Relaxed structures: P4/nmm PbBrF(001) on Fd-3m Si(100)

4 cells of PbBrF(001) on 5 of Si(100), with [010] along [01-3]; the film is strained by +2.9% and +2.9% in the plane and −4.3% along its normal. The learned potential PET-MAD placed the film on the substrate, for up to three pairs of terminations. DFT then relaxed up to 6 Å on each side of the interface, with the rest of the substrate held and the rest of the film rigid, and the same atoms of each slab alone.

The interface (24 Br, 24 F, 10 H, 24 Pb and 85 Si atoms), relaxed in r2SCAN+rVV10:
167
Lattice="3.8403 7.6806 0 -7.6806 3.8403 0 0 0 60.48" pbc="T T F"
H -1.918 1.659 7.853
H -5.758 5.5 7.853
H -1.918 5.5 7.853
H 1.923 5.5 7.853
H -1.918 9.34 7.853
H -5.766 3.691 9.003
H -1.926 3.691 9.003
H -5.766 7.531 9.003
H -1.926 7.531 9.003
H 1.915 7.531 9.003
Si -1.92 2.223 9.227
Si -5.761 6.063 9.227
Si -1.92 6.063 9.227
Si 1.92 6.063 9.227
Si -1.92 9.904 9.227
Si -0.001 1.895 10.518
Si -3.842 5.736 10.518
Si -0.001 5.736 10.518
Si -3.842 9.576 10.518
Si -0.001 9.576 10.518
Si -3.84 3.818 11.874
Si 0 3.818 11.874
Si -3.84 7.658 11.874
Si 0 7.658 11.874
Si -3.84 11.498 11.874
Si -5.761 3.842 13.231
Si -1.921 3.842 13.231
Si 1.92 3.842 13.231
Si -1.921 7.683 13.231
Si 1.92 7.683 13.231
Si -1.92 1.92 14.585
Si -5.76 5.76 14.585
Si -1.92 5.76 14.585
Si 1.92 5.76 14.585
Si -1.92 9.601 14.585
Si -3.84 1.92 15.943
Si 0 1.92 15.943
Si -3.84 5.76 15.943
Si 0 5.76 15.943
Si -3.84 9.601 15.943
Si 0 0 17.301
Si -3.84 3.84 17.301
Si 0 3.84 17.301
Si -3.84 7.681 17.301
Si 0 7.681 17.301
Si -5.76 3.84 18.658
Si -1.92 3.84 18.658
Si 1.92 3.84 18.658
Si -1.92 7.681 18.658
Si 1.92 7.681 18.658
Si -1.92 1.92 20.016
Si -5.76 5.76 20.016
Si -1.92 5.76 20.016
Si 1.92 5.76 20.016
Si -1.92 9.601 20.016
Si -3.84 1.92 21.374
Si 0 1.92 21.374
Si -3.84 5.76 21.374
Si 0 5.76 21.374
Si -3.84 9.601 21.374
Si 0 0 22.732
Si -3.84 3.84 22.732
Si 0 3.84 22.732
Si -3.84 7.681 22.732
Si 0 7.681 22.732
Si -5.76 3.84 24.089
Si -1.92 3.84 24.089
Si 1.92 3.84 24.089
Si -1.92 7.681 24.089
Si 1.92 7.681 24.089
Si -1.92 1.92 25.447
Si -5.76 5.76 25.447
Si -1.92 5.76 25.447
Si 1.92 5.76 25.447
Si -1.92 9.601 25.447
Si -0.009 1.847 26.768
Si -3.846 1.954 26.815
Si -0.003 5.834 26.801
Si -3.836 9.536 26.802
Si -3.826 5.773 26.855
Si -0.005 3.826 27.983
Si 3.776 7.593 28.142
Si -3.818 3.851 28.223
Si 0.023 7.763 28.234
Si -3.812 7.676 28.274
Si 1.817 3.915 29.442
Si -1.8 3.721 29.474
Si -5.824 3.804 29.485
Si 1.939 7.678 29.626
Si -1.888 7.804 29.696
Si -1.094 5.702 30.517
Si -6.562 5.791 30.479
Si 1.278 5.724 30.845
Si -1.24 1.9 30.924
Si -1.429 9.796 31.005
Br -3.423 10.02 32.632
Br -5.516 6.089 32.701
Br -1.749 4.873 32.784
Br 0.23 8.037 33.289
Pb 1.261 5.35 33.762
Pb -0.81 1.494 34.007
Pb -4.59 3.33 34.111
Pb -2.637 7.304 34.366
F -2.583 2.594 35.331
F 0.169 3.328 35.388
F -6.405 4.311 35.42
F -3.657 5.335 35.426
F 2.281 7.193 35.49
F -4.537 8.175 35.519
F -1.702 9.24 35.522
F -0.876 6.273 35.616
Pb -5.591 6.262 36.815
Pb -1.675 4.311 36.893
Pb 0.295 8.06 36.874
Pb -3.622 10.153 36.927
Br -0.726 1.489 38.007
Br -4.566 3.409 38.007
Br 1.194 5.329 38.007
Br -2.646 7.25 38.007
Br -1.685 4.369 40.19
Br -5.526 6.29 40.19
Br 0.235 8.21 40.19
Br -3.606 10.13 40.19
Pb -0.729 1.491 41.316
Pb -4.569 3.411 41.316
Pb 1.191 5.332 41.316
Pb -2.649 7.252 41.316
F -2.646 2.449 42.709
F 0.234 3.408 42.71
F -6.486 4.369 42.709
F -3.606 5.328 42.71
F -0.726 6.289 42.709
F 2.154 7.248 42.71
F -4.566 8.209 42.709
F -1.686 9.168 42.71
Pb -1.688 4.372 44.095
Pb -5.528 6.293 44.095
Pb 0.232 8.213 44.095
Pb -3.608 10.133 44.095
Br -0.726 1.489 45.228
Br -4.566 3.409 45.228
Br 1.194 5.329 45.228
Br -2.646 7.25 45.228
Br -1.685 4.369 47.412
Br -5.526 6.29 47.412
Br 0.235 8.21 47.412
Br -3.606 10.13 47.412
Pb -0.74 1.497 48.556
Pb -4.58 3.418 48.556
Pb 1.18 5.338 48.556
Pb -2.66 7.258 48.556
F -2.644 2.458 49.95
F 0.243 3.408 49.951
F -6.484 4.378 49.95
F -3.597 5.328 49.951
F -0.723 6.298 49.95
F 2.164 7.248 49.951
F -4.564 8.218 49.95
F -1.677 9.168 49.951
Pb -1.738 4.378 51.349
Pb -5.579 6.299 51.349
Pb 0.182 8.219 51.349
Pb -3.659 10.139 51.349
Br -0.693 1.49 52.558
Br -4.533 3.41 52.558
Br 1.227 5.33 52.558
Br -2.613 7.25 52.558

The strained slab of P4/nmm PbBrF(001) alone (24 Br, 24 F and 24 Pb atoms), relaxed in r2SCAN+rVV10:
72
Lattice="3.8403 7.6806 0 -7.6806 3.8403 0 0 0 33.6" pbc="T T F"
Br -1.614 4.339 6.988
Br -5.454 6.26 6.989
Br 0.306 8.179 6.989
Br -3.534 10.099 6.989
Pb -0.846 1.5 8.191
Pb -4.687 3.42 8.19
Pb 1.073 5.34 8.192
Pb -2.767 7.261 8.191
F -2.624 2.422 9.58
F 0.229 3.406 9.581
F -6.465 4.341 9.581
F -3.611 5.327 9.581
F -0.706 6.263 9.579
F 2.151 7.247 9.581
F -4.547 8.182 9.581
F -1.69 9.168 9.58
Pb -1.72 4.366 10.968
Pb -5.562 6.286 10.968
Pb 0.199 8.206 10.967
Pb -3.641 10.126 10.968
Br -0.719 1.471 12.11
Br -4.56 3.391 12.11
Br 1.201 5.311 12.11
Br -2.64 7.232 12.11
Br -1.679 4.351 14.293
Br -5.519 6.272 14.293
Br 0.241 8.192 14.293
Br -3.599 10.112 14.293
Pb -0.722 1.473 15.419
Pb -4.562 3.393 15.419
Pb 1.198 5.314 15.419
Pb -2.642 7.234 15.419
F -2.639 2.431 16.812
F 0.241 3.39 16.813
F -6.479 4.351 16.812
F -3.599 5.31 16.813
F -0.719 6.271 16.812
F 2.161 7.23 16.813
F -4.559 8.191 16.812
F -1.679 9.15 16.813
Pb -1.681 4.354 18.198
Pb -5.521 6.275 18.198
Pb 0.239 8.195 18.198
Pb -3.601 10.115 18.198
Br -0.719 1.471 19.331
Br -4.56 3.391 19.331
Br 1.201 5.311 19.331
Br -2.64 7.232 19.331
Br -1.679 4.351 21.515
Br -5.519 6.272 21.515
Br 0.241 8.192 21.515
Br -3.599 10.112 21.515
Pb -0.733 1.479 22.659
Pb -4.574 3.4 22.659
Pb 1.187 5.32 22.659
Pb -2.653 7.24 22.659
F -2.637 2.44 24.053
F 0.25 3.39 24.054
F -6.477 4.36 24.053
F -3.59 5.31 24.054
F -0.717 6.28 24.053
F 2.17 7.23 24.054
F -4.557 8.2 24.053
F -1.67 9.15 24.054
Pb -1.732 4.361 25.452
Pb -5.572 6.281 25.452
Pb 0.188 8.201 25.452
Pb -3.652 10.121 25.452
Br -0.686 1.472 26.661
Br -4.526 3.392 26.661
Br 1.234 5.312 26.661
Br -2.606 7.232 26.661
